Relaxed structures from a DFT study of the reaction GaH(g) + NH2* → NH(GaH2)* (insertion in a surface bond) at a surface In atom on otherwise H-covered InN(0001)

They can include metastable forms and reference structures, such as a clean host or a free molecule. Learned potentials proposed many of the starting structures, and made any amorphous part.

A slab (B3F9GaH20In48N49), relaxed in r2SCAN+rVV10 with the first 45 atoms held:
130
Lattice="12.2549 0 0 -6.1275 10.6131 0 0 0 27.5" pbc="T T F"
F 3.507 1.156 6
F 9.5 2.459 6
F -0.753 3.46 6
F -2.62 4.693 6
F 3.373 5.997 6
F 5.375 6.998 6
F 3.507 8.231 6
F -2.754 9.535 6
F -0.753 10.536 6
B 4.085 0 6.457
B -2.042 3.538 6.457
B 4.085 7.075 6.457
H 10.213 0 6.987
H 1.021 1.769 6.987
H 7.149 1.769 6.987
H 4.085 3.538 6.987
H 1.021 5.307 6.987
H 7.149 5.307 6.987
H -2.043 7.075 6.987
H -5.106 8.844 6.987
H 1.021 8.844 6.987
N 4.085 0 7.997
N 10.213 0 7.997
N 1.021 1.769 7.997
N 7.149 1.769 7.997
N -2.042 3.538 7.997
N 4.085 3.538 7.997
N 1.021 5.307 7.997
N 7.149 5.307 7.997
N -2.043 7.075 7.997
N 4.085 7.075 7.997
N -5.106 8.844 7.997
N 1.021 8.844 7.997
In 2.042 0 8.685
In 8.17 0 8.685
In -1.021 1.769 8.685
In 5.106 1.769 8.685
In 2.042 3.538 8.685
In 8.17 3.538 8.685
In -1.021 5.307 8.685
In 5.106 5.307 8.685
In -4.085 7.075 8.685
In 2.042 7.075 8.685
In -1.021 8.844 8.685
In 5.106 8.844 8.685
N 2.031 -0.001 10.847
N 8.171 0 10.829
N 2.048 3.539 10.838
N 8.171 3.529 10.85
N -4.084 7.079 10.838
N 2.037 7.078 10.848
N -1.012 8.836 10.848
N 5.111 1.784 10.853
N 11.231 1.766 10.852
N -1.022 5.305 10.855
N 5.1 5.298 10.858
N 5.105 8.85 10.853
In 4.086 0.001 11.514
In 10.205 0.003 11.549
In 1.017 1.772 11.535
In 7.153 1.762 11.549
In 1.024 5.31 11.538
In 7.15 5.298 11.52
In -2.038 7.076 11.544
In 4.08 7.078 11.545
In 1.03 8.849 11.549
In 7.143 8.846 11.548
In 4.082 3.535 11.575
In 10.211 3.534 11.561
N 4.088 0.002 13.691
N 10.198 0.004 13.711
N 1.018 1.776 13.695
N 7.16 1.75 13.711
N 1.026 5.313 13.702
N 7.155 5.293 13.678
N -2.037 7.08 13.718
N 4.074 7.083 13.747
N 7.144 8.846 13.722
N 1.041 8.86 13.707
N 4.076 3.534 13.77
N 10.21 3.53 13.772
In 2.047 0.018 14.364
In 5.131 1.745 14.382
In 11.251 1.732 14.406
In 2.001 3.542 14.407
In 8.132 3.527 14.402
In -0.999 5.321 14.378
In 5.136 5.316 14.365
In 2.01 7.083 14.415
In 8.161 7.056 14.351
In -0.998 8.857 14.364
In 5.097 8.872 14.39
In 8.176 -0.001 14.465
N 2.031 0.019 16.536
N 8.156 7.038 16.52
N -0.992 8.851 16.533
N 8.176 0.004 16.608
N -0.995 1.731 16.601
N 5.131 1.75 16.592
N 1.991 3.544 16.591
N 8.127 3.531 16.594
N -0.994 5.322 16.606
N 5.158 5.309 16.597
N 1.997 7.081 16.604
N 5.101 8.88 16.613
In 10.206 3.52 16.936
In 4.066 3.533 16.973
In 4.065 7.079 17.034
In -2.05 7.103 17.092
In -5.084 8.836 17.096
In -2.052 10.595 17.162
In 10.182 0.017 17.444
In 7.166 1.746 17.423
In 1.027 1.758 17.399
In 1.035 5.313 17.445
In 7.182 5.306 17.42
In 1.023 8.873 17.397
H 1.181 1.658 19.143
H -2.357 7.456 19.06
H -4.591 8.748 19.06
H 0.834 8.882 19.14
H 10.257 0.011 19.184
H 7.068 1.77 19.168
H 0.982 5.298 19.186
H 7.245 5.433 19.161
N -2.228 10.274 19.369
H 3.414 0.455 19.782
H -1.292 10.272 19.773
Ga -3.169 8.628 19.879
H -3.312 8.38 21.389

A slab (B3F9GaH20In48N49), relaxed in r2SCAN+rVV10 with the first 45 atoms held:
130
Lattice="12.2549 0 0 -6.1275 10.6131 0 0 0 27.5" pbc="T T F"
F 3.507 1.156 6
F 9.5 2.459 6
F -0.753 3.46 6
F -2.62 4.693 6
F 3.373 5.997 6
F 5.375 6.998 6
F 3.507 8.231 6
F -2.754 9.535 6
F -0.753 10.536 6
B 4.085 0 6.457
B -2.042 3.538 6.457
B 4.085 7.075 6.457
H 10.213 0 6.987
H 1.021 1.769 6.987
H 7.149 1.769 6.987
H 4.085 3.538 6.987
H 1.021 5.307 6.987
H 7.149 5.307 6.987
H -2.043 7.075 6.987
H -5.106 8.844 6.987
H 1.021 8.844 6.987
N 4.085 0 7.997
N 10.213 0 7.997
N 1.021 1.769 7.997
N 7.149 1.769 7.997
N -2.042 3.538 7.997
N 4.085 3.538 7.997
N 1.021 5.307 7.997
N 7.149 5.307 7.997
N -2.043 7.075 7.997
N 4.085 7.075 7.997
N -5.106 8.844 7.997
N 1.021 8.844 7.997
In 2.042 0 8.685
In 8.17 0 8.685
In -1.021 1.769 8.685
In 5.106 1.769 8.685
In 2.042 3.538 8.685
In 8.17 3.538 8.685
In -1.021 5.307 8.685
In 5.106 5.307 8.685
In -4.085 7.075 8.685
In 2.042 7.075 8.685
In -1.021 8.844 8.685
In 5.106 8.844 8.685
N 8.169 -0.001 10.839
N 5.107 1.78 10.849
N 2.042 3.537 10.831
N -4.086 7.08 10.828
N -1.018 8.836 10.847
N 5.113 8.844 10.849
N -4.099 10.612 10.841
N -1.015 1.771 10.851
N 8.171 3.539 10.854
N -1.021 5.307 10.852
N 5.109 5.304 10.853
N 2.04 7.073 10.853
In 4.076 0 11.52
In 10.222 0 11.53
In 7.146 1.773 11.545
In 1.021 5.302 11.544
In 7.153 5.313 11.541
In -2.049 7.072 11.544
In 1.019 8.84 11.547
In 1.027 1.768 11.552
In -2.039 3.537 11.561
In 4.079 3.543 11.552
In 4.087 7.077 11.553
In -5.102 8.844 11.557
N 1.037 1.77 13.708
N 7.141 1.771 13.716
N 4.066 3.545 13.715
N 1.022 5.294 13.704
N 7.16 5.322 13.698
N -2.062 7.074 13.698
N -5.096 8.838 13.712
N 1.018 8.842 13.719
N -2.062 10.612 13.69
N 4.101 10.611 13.687
N -2.035 3.536 13.769
N 4.09 7.076 13.754
In 8.195 0.002 14.354
In -0.988 1.735 14.397
In 5.079 1.767 14.367
In 2.029 3.536 14.448
In 8.143 3.554 14.377
In -1.006 5.348 14.397
In 5.134 5.282 14.392
In 2.023 7.056 14.378
In -1.046 8.842 14.364
In 5.132 8.868 14.404
In -4.097 10.61 14.424
In -4.088 7.079 14.457
N 8.206 0.006 16.518
N -1.044 8.824 16.53
N -0.994 1.722 16.585
N 5.078 1.778 16.558
N 2.013 3.548 16.605
N 8.15 3.544 16.602
N -1.009 5.348 16.585
N 5.154 5.289 16.594
N -4.083 7.071 16.592
N 2.011 7.064 16.602
N 5.12 8.883 16.589
N -4.113 10.604 16.581
In -2.012 3.531 16.901
In 4.097 7.079 16.956
In 7.129 1.747 17.107
In 0.999 8.874 17.085
In -2.069 10.601 17.164
In 4.058 3.555 17.306
In 10.21 0 17.407
In 1.043 1.76 17.413
In 1.01 5.284 17.439
In 7.174 5.34 17.439
In -2.067 7.083 17.387
In -5.09 8.831 17.403
H 10.037 0.005 19.143
H 6.943 1.241 19.058
H -1.97 7.233 19.129
H -5.084 8.852 19.147
H 0.863 9.279 19.059
H 1.024 1.721 19.158
H 7.249 5.276 19.176
H 0.951 5.364 19.175
N -1.672 10.48 19.364
H -2.058 9.592 19.687
H 3.922 0.585 19.851
Ga 0.221 10.555 19.874
H 0.511 10.587 21.383

A slab (B3F9GaH20In48N49, net moment 1 μB), relaxed in r2SCAN+rVV10 with the first 45 atoms held:
130
Lattice="12.2549 0 0 -6.1275 10.6131 0 0 0 27.5" pbc="T T F"
F 3.507 1.156 6
F 9.5 2.459 6
F -0.753 3.46 6
F -2.62 4.693 6
F 3.373 5.997 6
F 5.375 6.998 6
F 3.507 8.231 6
F -2.754 9.535 6
F -0.753 10.536 6
B 4.085 0 6.457
B -2.042 3.538 6.457
B 4.085 7.075 6.457
H 10.213 0 6.987
H 1.021 1.769 6.987
H 7.149 1.769 6.987
H 4.085 3.538 6.987
H 1.021 5.307 6.987
H 7.149 5.307 6.987
H -2.043 7.075 6.987
H -5.106 8.844 6.987
H 1.021 8.844 6.987
N 4.085 0 7.997
N 10.213 0 7.997
N 1.021 1.769 7.997
N 7.149 1.769 7.997
N -2.042 3.538 7.997
N 4.085 3.538 7.997
N 1.021 5.307 7.997
N 7.149 5.307 7.997
N -2.043 7.075 7.997
N 4.085 7.075 7.997
N -5.106 8.844 7.997
N 1.021 8.844 7.997
In 2.042 0 8.685
In 8.17 0 8.685
In -1.021 1.769 8.685
In 5.106 1.769 8.685
In 2.042 3.538 8.685
In 8.17 3.538 8.685
In -1.021 5.307 8.685
In 5.106 5.307 8.685
In -4.085 7.075 8.685
In 2.042 7.075 8.685
In -1.021 8.844 8.685
In 5.106 8.844 8.685
N 2.029 0 10.842
N 8.169 0 10.839
N 5.107 1.78 10.848
N 2.041 3.537 10.829
N -4.086 7.078 10.828
N -1.019 8.836 10.848
N -1.014 1.772 10.851
N 8.171 3.539 10.855
N -1.02 5.308 10.852
N 5.109 5.305 10.853
N 2.041 7.073 10.855
N 5.114 8.843 10.85
In 4.077 0 11.521
In 10.222 0.001 11.528
In 7.145 1.773 11.544
In 4.078 3.543 11.546
In 1.021 5.3 11.544
In 7.152 5.313 11.542
In -2.049 7.072 11.544
In 1.019 8.841 11.545
In 1.028 1.769 11.553
In -2.038 3.537 11.559
In 4.089 7.077 11.556
In -5.1 8.844 11.556
N 1.037 1.771 13.708
N 7.14 1.77 13.716
N 4.063 3.541 13.705
N 1.021 5.291 13.703
N 7.156 5.319 13.701
N -2.064 7.071 13.699
N -5.093 8.837 13.711
N 1.016 8.842 13.716
N -2.062 10.612 13.691
N 4.101 10.612 13.684
N -2.035 3.536 13.767
N 4.091 7.075 13.761
In 8.196 0.001 14.351
In -0.989 1.737 14.396
In 5.077 1.77 14.366
In 8.145 3.552 14.376
In -1.006 5.346 14.399
In 5.128 5.271 14.391
In 2.018 7.057 14.372
In -1.049 8.84 14.363
In 5.136 8.873 14.397
In -4.097 10.611 14.425
In 2.034 3.535 14.454
In 8.166 7.076 14.458
N 8.21 0.002 16.515
N 5.082 1.781 16.544
N -1.043 8.826 16.528
N -0.995 1.725 16.585
N 2.017 3.549 16.597
N 8.148 3.544 16.601
N -1.005 5.348 16.588
N 5.143 5.281 16.581
N 2.015 7.065 16.595
N 8.168 7.068 16.595
N 5.128 8.885 16.586
N -4.11 10.609 16.581
In -2.015 3.532 16.909
In 4.104 7.078 16.914
In 7.128 1.743 17.099
In 1.001 8.87 17.083
In -2.063 10.608 17.16
In 10.213 0 17.405
In 1.046 1.769 17.41
In 4.057 3.545 17.39
In 1.018 5.28 17.437
In 7.16 5.337 17.433
In -2.067 7.083 17.386
In -5.085 8.835 17.404
H 0.856 9.285 19.045
H 6.944 1.252 19.053
H -1.977 7.244 19.128
H -5.077 8.857 19.148
H 3.913 10.608 19.14
H 1.016 1.725 19.154
H 7.197 5.232 19.17
H 0.971 5.404 19.171
N -1.673 10.501 19.361
H -2.073 9.623 19.693
H 3.933 0.622 19.837
Ga 0.22 10.563 19.867
H 0.528 10.567 21.371

A slab (B3F9GaH20In48N49), relaxed in r2SCAN+rVV10 with the first 45 atoms held:
130
Lattice="12.2549 0 0 -6.1275 10.6131 0 0 0 27.5" pbc="T T F"
F 3.507 1.156 6
F 9.5 2.459 6
F -0.753 3.46 6
F -2.62 4.693 6
F 3.373 5.997 6
F 5.375 6.998 6
F 3.507 8.231 6
F -2.754 9.535 6
F -0.753 10.536 6
B 4.085 0 6.457
B -2.042 3.538 6.457
B 4.085 7.075 6.457
H 10.213 0 6.987
H 1.021 1.769 6.987
H 7.149 1.769 6.987
H 4.085 3.538 6.987
H 1.021 5.307 6.987
H 7.149 5.307 6.987
H -2.043 7.075 6.987
H -5.106 8.844 6.987
H 1.021 8.844 6.987
N 4.085 0 7.997
N 10.213 0 7.997
N 1.021 1.769 7.997
N 7.149 1.769 7.997
N -2.042 3.538 7.997
N 4.085 3.538 7.997
N 1.021 5.307 7.997
N 7.149 5.307 7.997
N -2.043 7.075 7.997
N 4.085 7.075 7.997
N -5.106 8.844 7.997
N 1.021 8.844 7.997
In 2.042 0 8.685
In 8.17 0 8.685
In -1.021 1.769 8.685
In 5.106 1.769 8.685
In 2.042 3.538 8.685
In 8.17 3.538 8.685
In -1.021 5.307 8.685
In 5.106 5.307 8.685
In -4.085 7.075 8.685
In 2.042 7.075 8.685
In -1.021 8.844 8.685
In 5.106 8.844 8.685
N 8.17 0 10.828
N 2.042 3.538 10.842
N -4.085 7.076 10.828
N 5.113 1.767 10.852
N 11.23 1.764 10.854
N 8.164 3.537 10.851
N -1.025 5.311 10.855
N 5.113 5.308 10.853
N 2.038 7.081 10.854
N -1.018 8.839 10.851
N 5.109 8.85 10.851
N -4.089 10.607 10.853
In 1.017 1.761 11.537
In 7.156 1.763 11.546
In 4.096 3.537 11.531
In 10.208 3.538 11.55
In 1.016 5.315 11.537
In 7.157 5.311 11.545
In -2.05 7.08 11.546
In 4.086 7.08 11.547
In 7.149 8.835 11.547
In 1.021 8.854 11.547
In -2.041 10.608 11.547
In 4.077 10.609 11.546
N 1.015 1.755 13.714
N 7.165 1.754 13.706
N 4.104 3.537 13.703
N 1.015 5.32 13.715
N 7.165 5.323 13.705
N -2.064 7.082 13.708
N 7.154 8.822 13.708
N 1.026 8.869 13.708
N 4.064 10.608 13.708
N 10.199 3.538 13.758
N 4.088 7.088 13.751
N -2.039 10.601 13.751
In 2.05 3.537 14.313
In 11.223 1.739 14.371
In 5.135 1.771 14.369
In 8.123 3.538 14.399
In -1.033 5.337 14.371
In 5.135 5.303 14.366
In 2.022 7.103 14.372
In -1 8.808 14.402
In 5.127 8.881 14.399
In -4.104 10.586 14.374
In 8.17 0.002 14.469
In -4.085 7.074 14.469
N 2.056 3.538 16.486
N 8.171 0.002 16.613
N 11.228 1.735 16.594
N 5.139 1.77 16.576
N 8.115 3.538 16.591
N -1.029 5.338 16.593
N 5.14 5.302 16.574
N -4.083 7.07 16.612
N 2.013 7.103 16.599
N -0.996 8.797 16.589
N 5.129 8.887 16.585
N -4.114 10.585 16.6
In 10.184 3.537 16.937
In 4.098 7.097 16.947
In -2.03 10.589 16.954
In 1.029 1.78 17.114
In 4.097 3.537 17.142
In 1.028 5.296 17.11
In 7.171 1.749 17.423
In 7.171 5.326 17.424
In -2.072 7.091 17.436
In 7.145 8.804 17.435
In 1.018 8.882 17.437
In 4.056 10.594 17.434
H 1.22 2.258 19.107
H 1.215 4.828 19.103
H 10.265 0.032 19.173
H 7.027 1.826 19.163
H 7.018 5.258 19.164
H -1.99 7.033 19.174
H 1.02 8.812 19.177
H -5.116 8.871 19.175
N 3.751 3.546 19.359
H 4.235 2.746 19.765
H 4.233 4.35 19.757
Ga 1.861 3.545 19.905
H 1.639 3.547 21.429
